Relaxed surfaces of Sc2PAs (P4/nmm)

Miller indices refer to the conventional cell with roughly a = 3.8 Å, c = 10.8 Å. A slab's termination, or an adsorbate's site, needn't be the most stable one. Unless it was free, the lattice is the bulk crystal's, which may come from another functional.

A (001) slab (2 As, 2 P and 4 Sc atoms), relaxed in RPBE:
8
Lattice="3.8547 0 0 0 3.8547 0 0 0 23.0536" pbc="T T F"
As 0.964 0.964 7.342
Sc 2.891 2.891 7.624
Sc 0.964 0.964 10.191
P 2.891 2.891 10.211
P 0.964 0.964 12.842
Sc 2.891 2.891 12.863
Sc 0.964 0.964 15.43
As 2.891 2.891 15.711

A (001) slab with O added as an adsorbate (8 As, 1 O, 8 P and 16 Sc atoms), relaxed in RPBE with the first 16 atoms held:
33
Lattice="7.7094 0 0 0 7.7094 0 0 0 23.0536" pbc="T T F"
As 0.964 0.964 6.092
As 4.818 0.964 6.092
As 0.964 4.818 6.092
As 4.818 4.818 6.092
Sc 2.891 2.891 6.374
Sc 6.746 2.891 6.374
Sc 2.891 6.746 6.374
Sc 6.746 6.746 6.374
Sc 0.964 0.964 8.941
Sc 4.818 0.964 8.941
Sc 0.964 4.818 8.941
Sc 4.818 4.818 8.941
P 2.891 2.891 8.961
P 6.746 2.891 8.961
P 2.891 6.746 8.961
P 6.746 6.746 8.961
P 0.991 0.968 11.627
P 4.792 0.968 11.627
Sc 2.891 2.906 11.594
Sc 6.746 2.86 11.623
P 0.93 4.808 11.57
P 4.852 4.808 11.57
Sc 2.891 6.709 11.608
Sc 6.746 6.772 11.611
Sc 0.773 4.843 14.153
Sc 5.009 4.843 14.153
Sc 1.111 0.939 14.269
Sc 4.671 0.939 14.269
As 2.891 6.458 14.323
As 6.746 2.791 14.473
As 2.891 3.245 14.536
As 6.746 6.833 14.508
O 2.891 1.443 15.231

A (001) slab with O added as an adsorbate (8 As, 1 O, 8 P and 16 Sc atoms), relaxed in RPBE with the first 16 atoms held:
33
Lattice="7.7094 0 0 0 7.7094 0 0 0 23.0536" pbc="T T F"
As 0.964 0.964 6.092
As 4.818 0.964 6.092
As 0.964 4.818 6.092
As 4.818 4.818 6.092
Sc 2.891 2.891 6.374
Sc 6.746 2.891 6.374
Sc 2.891 6.746 6.374
Sc 6.746 6.746 6.374
Sc 0.964 0.964 8.941
Sc 4.818 0.964 8.941
Sc 0.964 4.818 8.941
Sc 4.818 4.818 8.941
P 2.891 2.891 8.961
P 6.746 2.891 8.961
P 2.891 6.746 8.961
P 6.746 6.746 8.961
P 4.818 0.92 11.559
P 0.964 1.009 11.629
Sc 2.943 2.892 11.614
Sc 6.694 2.892 11.614
P 0.964 4.776 11.628
P 4.818 4.865 11.56
Sc 2.853 6.747 11.607
Sc 6.783 6.747 11.607
Sc 4.818 0.702 14.136
Sc 4.818 5.085 14.137
Sc 0.964 1.102 14.267
Sc 0.964 4.691 14.263
As 3.388 2.893 14.485
As 6.249 2.893 14.485
As 2.775 6.749 14.486
As 6.861 6.749 14.486
O 0.964 2.898 15.111

A (001) slab (8 As, 8 P and 16 Sc atoms), relaxed in RPBE with the first 16 atoms held:
32
Lattice="7.7094 0 0 0 7.7094 0 0 0 23.0536" pbc="T T F"
As 0.964 0.964 6.092
As 4.818 0.964 6.092
As 0.964 4.818 6.092
As 4.818 4.818 6.092
Sc 2.891 2.891 6.374
Sc 6.746 2.891 6.374
Sc 2.891 6.746 6.374
Sc 6.746 6.746 6.374
Sc 0.964 0.964 8.941
Sc 4.818 0.964 8.941
Sc 0.964 4.818 8.941
Sc 4.818 4.818 8.941
P 2.891 2.891 8.961
P 6.746 2.891 8.961
P 2.891 6.746 8.961
P 6.746 6.746 8.961
P 0.963 0.963 11.593
P 4.819 0.963 11.593
Sc 2.891 2.89 11.613
Sc 6.746 2.89 11.612
P 0.964 4.818 11.594
P 4.818 4.818 11.594
Sc 2.891 6.745 11.612
Sc 6.746 6.744 11.612
Sc 0.963 0.96 14.181
Sc 4.819 0.96 14.181
Sc 0.964 4.816 14.181
Sc 4.818 4.816 14.181
As 2.891 2.888 14.464
As 6.746 2.888 14.461
As 2.891 6.743 14.461
As 6.746 6.742 14.463
